Relaxed crystal structures

La7PdTa7MoO32 (P1), relaxed in r2SCAN:
{"group": "P1", "cell": {"a": 11.353, "b": 7.441, "c": 7.706, "alpha": 89.98, "beta": 89.67, "gamma": 89.54}, "sites": [["Pd", "1a", 0.074, 0.2539, 0.1267], ["La", "1a", 0.4988, 0.754, 0.6194], ["La", "1a", 0.9933, 0.7538, 0.886], ["La", "1a", 0.5098, 0.2474, 0.3712], ["La", "1a", 0.0372, 0.2504, 0.6243], ["La", "1a", 0.4645, 0.7484, 0.1216], ["La", "1a", 0.9599, 0.7519, 0.369], ["La", "1a", 0.5372, 0.2448, 0.8833], ["Ta", "1a", 0.2437, 0.5034, 0.3623], ["Ta", "1a", 0.2567, 0.4965, 0.8653], ["Ta", "1a", 0.7617, 0.0151, 0.6305], ["Ta", "1a", 0.7458, 0.9983, 0.1322], ["Mo", "1a", 0.7583, 0.5047, 0.655], ["Ta", "1a", 0.7469, 0.5035, 0.1564], ["Ta", "1a", 0.2425, 0.9972, 0.3632], ["Ta", "1a", 0.2556, 0.0051, 0.868], ["O", "1a", 0.2989, 0.2499, 0.3409], ["O", "1a", 0.2046, 0.7513, 0.8335], ["O", "1a", 0.717, 0.748, 0.6856], ["O", "1a", 0.7672, 0.249, 0.1937], ["O", "1a", 0.3191, 0.2496, 0.9009], ["O", "1a", 0.1818, 0.7512, 0.406], ["O", "1a", 0.6823, 0.7498, 0.0976], ["O", "1a", 0.8149, 0.2578, 0.5936], ["O", "1a", 0.0768, 0.0743, 0.3359], ["O", "1a", 0.4232, 0.9355, 0.849], ["O", "1a", 0.9222, 0.5578, 0.6471], ["O", "1a", 0.5709, 0.4451, 0.1382], ["O", "1a", 0.9294, 0.9412, 0.6429], ["O", "1a", 0.5676, 0.0575, 0.1371], ["O", "1a", 0.0765, 0.4334, 0.3361], ["O", "1a", 0.4242, 0.5602, 0.8435], ["O", "1a", 0.0922, 0.0766, 0.9196], ["O", "1a", 0.4087, 0.9333, 0.4013], ["O", "1a", 0.9015, 0.5769, 0.1066], ["O", "1a", 0.6051, 0.4381, 0.6048], ["O", "1a", 0.9043, 0.9218, 0.111], ["O", "1a", 0.5939, 0.0712, 0.6105], ["O", "1a", 0.0931, 0.4299, 0.9196], ["O", "1a", 0.4087, 0.5634, 0.4057], ["O", "1a", 0.2207, 0.0501, 0.6227], ["O", "1a", 0.2729, 0.9437, 0.121], ["O", "1a", 0.7667, 0.5621, 0.3931], ["O", "1a", 0.7414, 0.4454, 0.8794], ["O", "1a", 0.7621, 0.9412, 0.3867], ["O", "1a", 0.7381, 0.0569, 0.8813], ["O", "1a", 0.2196, 0.4506, 0.6223], ["O", "1a", 0.2754, 0.5562, 0.1206]]}

La8GaTa6TcO32 (P1), relaxed in r2SCANh:
{"group": "P1", "cell": {"a": 11.135, "b": 7.433, "c": 7.825, "alpha": 90.26, "beta": 90.4, "gamma": 89.74}, "sites": [["La", "1a", 0.007, 0.251, 0.127], ["La", "1a", 0.4801, 0.7475, 0.6055], ["La", "1a", 0.9826, 0.7595, 0.8742], ["La", "1a", 0.4925, 0.2581, 0.3671], ["La", "1a", 0.0332, 0.2488, 0.6111], ["La", "1a", 0.454, 0.7486, 0.124], ["La", "1a", 0.9626, 0.7406, 0.3745], ["La", "1a", 0.5376, 0.2427, 0.8693], ["Ga", "1a", 0.2354, 0.5014, 0.347], ["Tc", "1a", 0.2476, 0.5154, 0.8587], ["Ta", "1a", 0.7479, 0.0024, 0.626], ["Ta", "1a", 0.738, 0.995, 0.1307], ["Ta", "1a", 0.7487, 0.4942, 0.6297], ["Ta", "1a", 0.7383, 0.5029, 0.1291], ["Ta", "1a", 0.2363, 0.9922, 0.3635], ["Ta", "1a", 0.2551, 0.0206, 0.8674], ["O", "1a", 0.2788, 0.2463, 0.3241], ["O", "1a", 0.2016, 0.7453, 0.8168], ["O", "1a", 0.6979, 0.7485, 0.6582], ["O", "1a", 0.7892, 0.2488, 0.1613], ["O", "1a", 0.3118, 0.254, 0.9074], ["O", "1a", 0.1827, 0.7456, 0.3973], ["O", "1a", 0.6803, 0.7489, 0.0834], ["O", "1a", 0.8071, 0.2481, 0.5818], ["O", "1a", 0.0644, 0.0568, 0.3587], ["O", "1a", 0.4185, 0.9258, 0.8534], ["O", "1a", 0.9193, 0.56, 0.6439], ["O", "1a", 0.5678, 0.4379, 0.1296], ["O", "1a", 0.9188, 0.9333, 0.6358], ["O", "1a", 0.5684, 0.0649, 0.1321], ["O", "1a", 0.0694, 0.4371, 0.3609], ["O", "1a", 0.409, 0.5612, 0.8525], ["O", "1a", 0.0836, 0.0701, 0.8829], ["O", "1a", 0.4077, 0.9338, 0.3784], ["O", "1a", 0.9075, 0.5633, 0.0995], ["O", "1a", 0.5786, 0.4352, 0.6047], ["O", "1a", 0.9073, 0.9318, 0.1055], ["O", "1a", 0.5796, 0.068, 0.6029], ["O", "1a", 0.0928, 0.4321, 0.887], ["O", "1a", 0.4, 0.5616, 0.3769], ["O", "1a", 0.2353, 0.0452, 0.6175], ["O", "1a", 0.2534, 0.9437, 0.111], ["O", "1a", 0.7563, 0.5466, 0.3723], ["O", "1a", 0.7307, 0.4461, 0.8716], ["O", "1a", 0.7534, 0.9479, 0.3721], ["O", "1a", 0.7324, 0.0464, 0.8713], ["O", "1a", 0.2381, 0.443, 0.6437], ["O", "1a", 0.2525, 0.5457, 0.092]]}
